Relaxed crystal structures

CaNiGe3 (I4mm), relaxed in r2SCAN:
{"group": "I4mm", "cell": {"a": 4.273, "c": 9.885}, "sites": [["Ca", "2a", 0, 0, 0], ["Ni", "2a", 0, 0, 0.6518], ["Ge", "2a", 0, 0, 0.4193], ["Ge", "4b", 0, 0.5, 0.2533]]}

CaLaGe3 (Cmcm), relaxed in r2SCAN:
{"group": "Cmcm", "cell": {"a": 4.432, "b": 27.272, "c": 4.038}, "sites": [["La", "4c", 0, 0.4253, 0.25], ["Ca", "4c", 0, 0.7039, 0.25], ["Ge", "4c", 0, 0.0273, 0.25], ["Ge", "4c", 0, 0.125, 0.25], ["Ge", "4c", 0, 0.8178, 0.25]]}

CaLaGe3 (Cmcm), relaxed in PBEsol:
{"group": "Cmcm", "cell": {"a": 4.335, "b": 26.998, "c": 4.032}, "sites": [["La", "4c", 0, 0.4253, 0.25], ["Ca", "4c", 0, 0.7044, 0.25], ["Ge", "4c", 0, 0.0274, 0.25], ["Ge", "4c", 0, 0.1239, 0.25], ["Ge", "4c", 0, 0.8185, 0.25]]}

CaAcGe3 (Cmcm), relaxed in r2SCAN:
{"group": "Cmcm", "cell": {"a": 4.55, "b": 27.622, "c": 4.093}, "sites": [["Ac", "4c", 0, 0.4246, 0.25], ["Ca", "4c", 0, 0.7042, 0.25], ["Ge", "4c", 0, 0.0267, 0.25], ["Ge", "4c", 0, 0.128, 0.25], ["Ge", "4c", 0, 0.8159, 0.25]]}

CaYGe3 (Pmmn), relaxed in r2SCAN:
{"group": "Pmmn", "origin": 2, "cell": {"a": 4.223, "b": 3.952, "c": 13.535}, "sites": [["Y", "2a", 0.25, 0.25, 0.1703], ["Ca", "2b", 0.25, 0.75, 0.4078], ["Ge", "2b", 0.25, 0.75, -0.0075], ["Ge", "2a", 0.25, 0.25, 0.765], ["Ge", "2b", 0.25, 0.75, 0.6445]]}

CaYGe3 (P21/m), relaxed in r2SCAN:
{"group": "P2_1/m", "cell": {"a": 4.377, "b": 3.957, "c": 13.1, "beta": 87.97}, "sites": [["Y", "2e", 0.2849, 0.25, 0.1669], ["Ca", "2e", 0.2588, 0.75, 0.4048], ["Ge", "2e", 0.1859, 0.75, -0.0094], ["Ge", "2e", 0.2222, 0.25, 0.7731], ["Ge", "2e", 0.2338, 0.75, 0.6463]]}

CaTbGe3 (P21/m), relaxed in r2SCAN:
{"group": "P2_1/m", "cell": {"a": 4.386, "b": 3.958, "c": 13.066, "beta": 87.89}, "sites": [["Tb", "2e", 0.2842, 0.25, 0.1671], ["Ca", "2e", 0.2596, 0.75, 0.4047], ["Ge", "2e", 0.1863, 0.75, -0.0091], ["Ge", "2e", 0.2219, 0.25, 0.7739], ["Ge", "2e", 0.2325, 0.75, 0.6466]]}

CaTbGe3 (Pmmn), relaxed in r2SCAN:
{"group": "Pmmn", "origin": 2, "cell": {"a": 4.228, "b": 3.954, "c": 13.518}, "sites": [["Tb", "2a", 0.25, 0.25, 0.1705], ["Ca", "2b", 0.25, 0.75, 0.4077], ["Ge", "2b", 0.25, 0.75, -0.0075], ["Ge", "2a", 0.25, 0.25, 0.7653], ["Ge", "2b", 0.25, 0.75, 0.6448]]}

CaPrGe3 (Cmcm), relaxed in r2SCAN:
{"group": "Cmcm", "cell": {"a": 4.372, "b": 27.331, "c": 4.011}, "sites": [["Pr", "4c", 0, 0.426, 0.25], ["Ca", "4c", 0, 0.704, 0.25], ["Ge", "4c", 0, 0.0279, 0.25], ["Ge", "4c", 0, 0.124, 0.25], ["Ge", "4c", 0, 0.8185, 0.25]]}

CaLaGe3 (Fmmm), relaxed in r2SCAN:
{"group": "Fmmm", "cell": {"a": 8.561, "b": 14.381, "c": 8.434}, "sites": [["La", "8i", 0, 0, 0.2502], ["Ca", "8f", 0.25, 0.25, 0.25], ["Ge", "8h", 0, 0.1713, 0], ["Ge", "16o", 0.2541, 0.0861, 0]]}

CaLaGe3 (Fddd), relaxed in r2SCAN:
{"group": "Fddd", "origin": 2, "cell": {"a": 8.423, "b": 14.749, "c": 16.774}, "sites": [["La", "16g", 0.125, 0.125, 0.2528], ["Ca", "16g", 0.125, 0.125, 0.7479], ["Ge", "16f", 0.125, 0.2929, 0.125], ["Ge", "32h", 0.3796, 0.2091, 0.1301]]}

CaPrGe3 (Cmcm), relaxed in r2SCAN:
{"group": "Cmcm", "cell": {"a": 4.116, "b": 25.491, "c": 4.515}, "sites": [["Pr", "4c", 0, 0.4262, 0.25], ["Ca", "4c", 0, 0.7989, 0.25], ["Ge", "4c", 0, 0.0212, 0.25], ["Ge", "4c", 0, 0.1187, 0.25], ["Ge", "4c", 0, 0.6789, 0.25]]}
